Relaxed structures: Fm-3m NaCl(100) on I-42d CuInS2(101)

7 cells of NaCl(100) on 3 of CuInS2(101), with [001] along [010]; the film is strained by −1.0% and −4.4% in the plane and +1.3% along its normal. The learned potential PET-MAD placed the film on the substrate, for up to three pairs of terminations. DFT then relaxed up to 6 Å on each side of the interface, with the rest of the substrate held and the rest of the film rigid, and the same atoms of each slab alone.

The interface (49 Cl, 30 Cu, 30 In, 49 Na and 60 S atoms), relaxed in r2SCAN+rVV10:
218
Lattice="5.4971 0 0 -2.7485 18.5831 0 0 0 57.6" pbc="T T F"
S 1.353 5.666 7.073
S -1.396 11.86 7.073
S 1.353 18.055 7.073
S 4.359 3.288 8.274
S 1.611 9.483 8.274
S -1.138 15.677 8.274
In 3.139 1.217 8.358
In 0.39 7.411 8.358
In 3.139 13.605 8.358
In 2.766 5.019 8.938
In 0.017 11.214 8.938
In 2.766 17.408 8.938
S 1.266 0.827 9.856
S 4.014 7.021 9.856
S 1.266 13.215 9.856
Cu -0.103 2.672 10.214
Cu 2.646 8.867 10.214
Cu -0.103 15.061 10.214
S 1.237 4.461 10.858
S -1.512 10.655 10.858
S 1.237 16.85 10.858
Cu 2.767 0.115 11.46
Cu 0.018 6.309 11.46
Cu 2.767 12.504 11.46
S 4.109 1.922 11.969
S 1.36 8.117 11.969
S -1.388 14.311 11.969
In 2.748 3.852 12.717
In 0 10.046 12.717
In 2.748 16.24 12.717
S 4.282 5.705 13.333
S 1.534 11.899 13.333
S -1.215 18.094 13.333
In 0 1.364 13.949
In 2.749 7.559 13.949
In 0 13.753 13.949
S 1.374 3.289 14.708
S -1.374 9.483 14.708
S 1.374 15.677 14.708
Cu 0 5.071 15.181
Cu 2.748 11.266 15.181
Cu 0 17.46 15.181
S 3.963 0.73 15.796
S 1.215 6.925 15.796
S -1.534 13.119 15.796
Cu 2.748 2.584 16.412
Cu 0 8.778 16.412
Cu 2.748 14.973 16.412
S 4.123 4.367 16.885
S 1.374 10.561 16.885
S -1.374 16.755 16.885
In 0 0.096 17.644
In 2.748 6.291 17.644
In 0 12.485 17.644
S 1.534 1.95 18.259
S 4.282 8.144 18.259
S 1.534 14.339 18.259
In 0 3.803 18.875
In 2.748 9.998 18.875
In 0 16.192 18.875
S 1.374 5.728 19.634
S -1.374 11.922 19.634
S 1.374 18.116 19.634
Cu 2.748 1.316 20.107
Cu 0 7.51 20.107
Cu 2.749 13.705 20.107
S 3.963 3.17 20.723
S 1.215 9.364 20.723
S -1.534 15.558 20.723
Cu 2.748 5.023 21.338
Cu 0 11.217 21.338
Cu 2.748 17.412 21.338
S 1.374 0.611 21.811
S 4.123 6.806 21.811
S 1.374 13 21.811
In 0 2.536 22.57
In 2.749 8.73 22.57
In 0 14.924 22.57
S 1.534 4.389 23.186
S -1.215 10.584 23.186
S 1.534 16.778 23.186
In 2.748 0.048 23.802
In 0 6.243 23.802
In 2.748 12.437 23.802
S 4.123 1.972 24.56
S 1.374 8.167 24.56
S -1.374 14.361 24.56
Cu 2.748 3.755 25.033
Cu 0 9.95 25.033
Cu 2.749 16.144 25.033
S 3.963 5.609 25.649
S 1.215 11.803 25.649
S -1.534 17.997 25.649
Cu 2.771 7.478 26.245
Cu 0.008 1.269 26.252
Cu -0.007 13.655 26.269
S 1.368 3.055 26.727
S -1.367 9.261 26.744
S 1.381 15.425 26.74
In -0.004 4.966 27.488
In 2.741 11.167 27.504
In -0.025 17.305 27.488
S 4.204 0.651 28.046
S 1.493 6.87 28.06
S -1.266 13.056 28.105
In 2.666 2.47 28.776
In -0.062 8.706 28.787
In 2.618 14.841 28.836
Cu 0.29 0.348 29.547
S 3.996 4.509 29.465
S 1.341 10.659 29.53
S -1.504 16.867 29.451
Cu 3.047 6.654 29.596
Cu 0.313 12.691 29.61
Cu -0.019 3.204 30.273
Cu 2.702 9.369 30.621
Cu -0.041 15.882 30.736
S 1.45 1.762 30.775
S -1.177 7.962 30.812
S 1.344 14.221 30.813
Cl -0.359 17.003 32.996
Cl 2.183 9.179 33.341
Cl -0.481 11.761 33.442
Na 2.29 1.163 33.49
Na -0.539 9.08 33.475
Na 2.269 11.865 33.49
Na 2.379 17.057 33.497
Cl 5.017 1.105 33.635
Cl 2.325 3.838 33.628
Na 2.304 6.484 33.636
Na -0.428 3.781 33.691
Na -0.314 14.388 33.672
Cl -0.439 6.418 33.757
Cl 2.446 14.475 33.907
Na -0.47 11.774 36.31
Cl 2.289 1.123 36.372
Na 5.037 1.153 36.392
Na 2.298 3.809 36.383
Na -0.461 6.463 36.449
Cl -0.488 9.13 36.369
Na 2.258 9.124 36.352
Cl 2.28 11.755 36.399
Na -0.432 17.075 36.438
Cl 2.316 17.091 36.408
Cl -0.451 3.793 36.482
Cl 2.288 6.484 36.453
Cl -0.405 14.438 36.468
Na 2.339 14.418 36.526
Na 2.295 1.154 39.237
Cl 5.044 1.154 39.237
Na -0.453 3.808 39.237
Cl 2.295 3.808 39.237
Cl -0.453 6.463 39.237
Na 2.295 6.463 39.237
Na -0.453 9.118 39.237
Cl 2.295 9.118 39.237
Cl -0.453 11.773 39.237
Na 2.295 11.773 39.237
Na -0.453 14.427 39.237
Cl 2.295 14.427 39.237
Cl -0.453 17.082 39.237
Na 2.295 17.082 39.237
Cl 2.295 1.154 42.049
Na 5.044 1.154 42.049
Cl -0.453 3.808 42.049
Na 2.295 3.808 42.049
Na -0.453 6.463 42.049
Cl 2.295 6.463 42.049
Cl -0.453 9.118 42.049
Na 2.295 9.118 42.049
Na -0.453 11.773 42.049
Cl 2.295 11.773 42.049
Cl -0.453 14.427 42.049
Na 2.295 14.427 42.049
Na -0.453 17.082 42.049
Cl 2.295 17.082 42.049
Na 2.295 1.154 44.86
Cl 5.044 1.154 44.86
Na -0.453 3.808 44.86
Cl 2.295 3.808 44.86
Cl -0.453 6.463 44.86
Na 2.295 6.463 44.86
Na -0.453 9.118 44.86
Cl 2.295 9.118 44.86
Cl -0.453 11.773 44.86
Na 2.295 11.773 44.86
Na -0.453 14.427 44.86
Cl 2.295 14.427 44.86
Cl -0.453 17.082 44.86
Na 2.295 17.082 44.86
Cl 2.3 1.157 47.655
Na 5.056 1.16 47.689
Cl -0.448 3.811 47.655
Na 2.307 3.814 47.689
Na -0.441 6.469 47.689
Cl 2.3 6.466 47.655
Cl -0.448 9.121 47.655
Na 2.307 9.124 47.689
Na -0.441 11.778 47.689
Cl 2.3 11.776 47.655
Cl -0.448 14.43 47.655
Na 2.307 14.433 47.689
Na -0.441 17.088 47.689
Cl 2.3 17.085 47.655
Na 2.301 1.156 50.422
Na -0.447 3.811 50.422
Na 2.301 6.466 50.422
Na -0.447 9.121 50.422
Na 2.301 11.775 50.422
Na -0.447 14.43 50.422
Na 2.301 17.085 50.422
Cl 5.05 1.155 50.537
Cl 2.301 3.81 50.537
Cl -0.447 6.465 50.537
Cl 2.301 9.12 50.537
Cl -0.447 11.774 50.537
Cl 2.301 14.429 50.537
Cl -0.447 17.084 50.537

The strained slab of Fm-3m NaCl(100) alone (49 Cl and 49 Na atoms), relaxed in r2SCAN+rVV10:
98
Lattice="5.4971 0 0 -2.7485 18.5831 0 0 0 30.24" pbc="T T F"
Cl 5.033 1.153 6.637
Cl 2.285 3.806 6.638
Cl -0.465 6.461 6.637
Cl 2.287 9.118 6.639
Cl -0.464 11.772 6.637
Cl 2.282 14.427 6.639
Cl -0.465 17.082 6.635
Na 2.28 1.154 6.753
Na -0.461 3.809 6.753
Na 2.284 6.461 6.751
Na -0.462 9.118 6.757
Na 2.282 11.772 6.757
Na -0.467 14.43 6.755
Na 2.283 17.084 6.754
Cl 2.286 1.154 9.509
Na 5.038 1.155 9.467
Cl -0.468 3.808 9.511
Na 2.28 3.81 9.47
Na -0.47 6.465 9.466
Cl 2.279 6.463 9.509
Cl -0.468 9.118 9.513
Na 2.28 9.118 9.47
Na -0.473 11.774 9.464
Cl 2.284 11.772 9.511
Cl -0.469 14.427 9.51
Na 2.283 14.43 9.468
Na -0.463 17.084 9.467
Cl 2.284 17.083 9.511
Na 2.28 1.152 12.306
Cl 5.029 1.152 12.306
Na -0.468 3.807 12.306
Cl 2.28 3.807 12.306
Cl -0.468 6.462 12.306
Na 2.28 6.462 12.306
Na -0.468 9.116 12.306
Cl 2.28 9.116 12.306
Cl -0.468 11.771 12.306
Na 2.28 11.771 12.306
Na -0.468 14.426 12.306
Cl 2.28 14.426 12.306
Cl -0.468 17.08 12.306
Na 2.28 17.08 12.306
Cl 2.28 1.152 15.117
Na 5.029 1.152 15.117
Cl -0.468 3.807 15.117
Na 2.28 3.807 15.117
Na -0.468 6.462 15.117
Cl 2.28 6.462 15.117
Cl -0.468 9.116 15.117
Na 2.28 9.116 15.117
Na -0.468 11.771 15.117
Cl 2.28 11.771 15.117
Cl -0.468 14.426 15.117
Na 2.28 14.426 15.117
Na -0.468 17.08 15.117
Cl 2.28 17.08 15.117
Na 2.28 1.152 17.928
Cl 5.029 1.152 17.928
Na -0.468 3.807 17.928
Cl 2.28 3.807 17.928
Cl -0.468 6.462 17.928
Na 2.28 6.462 17.928
Na -0.468 9.116 17.928
Cl 2.28 9.116 17.928
Cl -0.468 11.771 17.928
Na 2.28 11.771 17.928
Na -0.468 14.426 17.928
Cl 2.28 14.426 17.928
Cl -0.468 17.08 17.928
Na 2.28 17.08 17.928
Cl 2.285 1.155 20.724
Cl -0.463 3.81 20.724
Cl 2.285 6.465 20.724
Cl -0.463 9.119 20.724
Cl 2.285 11.774 20.724
Cl -0.463 14.429 20.724
Cl 2.285 17.084 20.724
Na 5.041 1.158 20.757
Na 2.292 3.813 20.757
Na -0.456 6.467 20.757
Na 2.292 9.122 20.757
Na -0.456 11.777 20.757
Na 2.292 14.432 20.757
Na -0.456 17.086 20.757
Na 2.286 1.155 23.49
Na -0.463 3.81 23.49
Na 2.286 6.464 23.49
Na -0.463 9.119 23.49
Na 2.286 11.774 23.49
Na -0.463 14.428 23.49
Na 2.286 17.083 23.49
Cl 5.035 1.154 23.605
Cl 2.286 3.809 23.605
Cl -0.463 6.463 23.605
Cl 2.286 9.118 23.605
Cl -0.462 11.773 23.605
Cl 2.286 14.428 23.605
Cl -0.463 17.082 23.605

The interface (49 Cl, 30 Cu, 30 In, 49 Na and 60 S atoms), relaxed in r2SCAN+rVV10:
218
Lattice="5.4971 0 0 -2.7485 18.5831 0 0 0 57.6" pbc="T T F"
S 1.465 2.058 7.019
S 4.213 8.253 7.019
S 1.465 14.447 7.019
Cu -0.006 0.662 7.655
Cu 2.743 6.857 7.655
Cu -0.006 13.051 7.655
Cu 0.31 3.42 8.306
Cu 3.058 9.614 8.306
Cu 0.31 15.809 8.306
S 1.242 5.568 8.486
S -1.507 11.762 8.486
S 1.242 17.957 8.486
In 2.645 1.441 9.066
In -0.104 7.635 9.066
In 2.645 13.829 9.066
S 4.224 3.237 9.85
S 1.476 9.432 9.85
S -1.273 15.626 9.85
In 2.75 5.154 10.435
In 0.001 11.348 10.435
In 2.75 17.543 10.435
S 1.394 0.859 11.174
S 4.143 7.053 11.174
S 1.394 13.247 11.174
Cu 0.013 2.629 11.657
Cu 2.761 8.823 11.657
Cu 0.013 15.018 11.657
S 1.215 4.486 12.268
S -1.534 10.68 12.268
S 1.215 16.874 12.268
Cu 2.748 0.145 12.884
Cu 0 6.339 12.884
Cu 2.748 12.533 12.884
S 4.123 1.927 13.357
S 1.374 8.122 13.357
S -1.374 14.316 13.357
In 2.748 3.852 14.116
In 0 10.046 14.116
In 2.748 16.24 14.116
S 4.282 5.705 14.731
S 1.534 11.899 14.731
S -1.215 18.094 14.731
In 0 1.364 15.347
In 2.749 7.559 15.347
In 0 13.753 15.347
S 1.374 3.289 16.106
S -1.374 9.483 16.106
S 1.374 15.677 16.106
Cu 0 5.071 16.579
Cu 2.748 11.266 16.579
Cu 0 17.46 16.579
S 3.963 0.73 17.195
S 1.215 6.925 17.195
S -1.534 13.119 17.195
Cu 2.748 2.584 17.81
Cu 0 8.778 17.81
Cu 2.748 14.973 17.81
S 4.123 4.367 18.283
S 1.374 10.561 18.283
S -1.374 16.755 18.283
In 0 0.096 19.042
In 2.748 6.291 19.042
In 0 12.485 19.042
S 1.534 1.95 19.658
S 4.282 8.144 19.658
S 1.534 14.339 19.658
In 0 3.803 20.273
In 2.748 9.998 20.273
In 0 16.192 20.273
S 1.374 5.728 21.032
S -1.374 11.922 21.032
S 1.374 18.116 21.032
Cu 2.748 1.316 21.505
Cu 0 7.51 21.505
Cu 2.749 13.705 21.505
S 3.963 3.17 22.121
S 1.215 9.364 22.121
S -1.534 15.558 22.121
Cu 2.748 5.023 22.737
Cu 0 11.217 22.737
Cu 2.748 17.412 22.737
S 1.374 0.611 23.209
S 4.123 6.806 23.209
S 1.374 13 23.209
In 0 2.536 23.968
In 2.749 8.73 23.968
In 0 14.924 23.968
S 1.534 4.389 24.584
S -1.215 10.584 24.584
S 1.534 16.778 24.584
In 2.748 0.048 25.2
In 0 6.243 25.2
In 2.748 12.437 25.2
S 4.114 1.972 25.955
S 1.351 8.182 25.954
S -1.377 14.354 25.97
Cu 2.733 3.751 26.447
Cu -0.016 9.979 26.469
Cu 2.748 16.157 26.457
S 3.938 5.627 27.017
S -1.511 18.003 27.049
S 1.243 11.817 27.077
Cu -0.06 1.218 27.68
Cu 2.624 7.399 27.717
Cu -0.084 13.598 27.735
S 1.296 3.046 28.094
S 4.001 9.245 28.082
S 1.27 15.457 28.087
In -0.061 4.993 28.896
In 0.084 17.529 28.926
In 2.789 11.265 28.979
S 4.354 0.706 29.625
S 1.556 6.724 29.62
In 0.367 8.803 29.582
In 3.167 15.077 29.552
S -1.12 13.003 29.698
In 2.839 2.597 29.943
S -1.443 16.941 30.727
S 4.088 4.446 30.825
S 1.311 10.616 30.799
Cl 1.913 1.996 32.345
Na 4.707 2.024 33.057
Na -0.837 17.826 33.457
Na 2.065 4.612 33.586
Cl 1.973 7.237 33.602
Cl -0.805 9.851 33.593
Na 1.961 9.931 33.579
Na -0.762 12.532 33.595
Cl 1.987 12.639 33.615
Cl 1.901 18.004 33.628
Na -0.776 7.184 33.761
Cl -0.793 15.189 33.767
Na 1.949 15.291 33.809
Cl 4.823 4.503 33.973
Na 1.965 7.251 36.425
Na -0.793 9.914 36.423
Na 1.964 12.571 36.424
Cl -0.811 17.92 36.378
Na 1.937 17.897 36.423
Cl 4.704 1.935 36.464
Cl 1.997 4.569 36.477
Cl -0.783 7.256 36.53
Cl 1.956 9.91 36.454
Cl -0.785 12.562 36.484
Na -0.797 15.228 36.495
Cl 1.952 15.248 36.545
Na 1.954 1.949 36.609
Na 4.74 4.589 36.597
Cl 1.961 1.95 39.307
Na 4.71 1.95 39.307
Na 1.961 4.605 39.307
Cl 4.71 4.605 39.307
Na -0.787 7.259 39.307
Cl 1.961 7.259 39.307
Cl -0.787 9.914 39.307
Na 1.961 9.914 39.307
Na -0.787 12.569 39.307
Cl 1.961 12.569 39.307
Cl -0.787 15.224 39.307
Na 1.961 15.224 39.307
Na -0.787 17.878 39.307
Cl 1.961 17.878 39.307
Na 1.961 1.95 42.118
Cl 4.71 1.95 42.118
Cl 1.961 4.605 42.118
Na 4.71 4.605 42.118
Cl -0.787 7.259 42.118
Na 1.961 7.259 42.118
Na -0.787 9.914 42.118
Cl 1.961 9.914 42.118
Cl -0.787 12.569 42.118
Na 1.961 12.569 42.118
Na -0.787 15.224 42.118
Cl 1.961 15.224 42.118
Cl -0.787 17.878 42.118
Na 1.961 17.878 42.118
Cl 1.961 1.95 44.929
Na 4.71 1.95 44.929
Na 1.961 4.605 44.929
Cl 4.71 4.605 44.929
Na -0.787 7.259 44.929
Cl 1.961 7.259 44.929
Cl -0.787 9.914 44.929
Na 1.961 9.914 44.929
Na -0.787 12.569 44.929
Cl 1.961 12.569 44.929
Cl -0.787 15.224 44.929
Na 1.961 15.224 44.929
Na -0.787 17.878 44.929
Cl 1.961 17.878 44.929
Cl 4.715 1.953 47.724
Cl 1.966 4.608 47.724
Cl -0.782 7.263 47.724
Cl 1.966 9.917 47.724
Cl -0.782 12.572 47.724
Cl 1.966 15.227 47.724
Cl -0.782 17.881 47.724
Na 1.973 1.956 47.758
Na 4.722 4.611 47.758
Na 1.973 7.265 47.758
Na -0.775 9.92 47.758
Na 1.973 12.575 47.758
Na -0.775 15.229 47.758
Na 1.973 17.884 47.758
Na 4.716 1.953 50.491
Na 1.967 4.607 50.491
Na -0.781 7.262 50.491
Na 1.967 9.917 50.491
Na -0.781 12.572 50.491
Na 1.967 15.226 50.491
Na -0.781 17.881 50.491
Cl 1.967 1.952 50.606
Cl 4.716 4.607 50.606
Cl 1.967 7.261 50.606
Cl -0.781 9.916 50.606
Cl 1.967 12.571 50.606
Cl -0.781 15.226 50.606
Cl 1.967 17.88 50.606
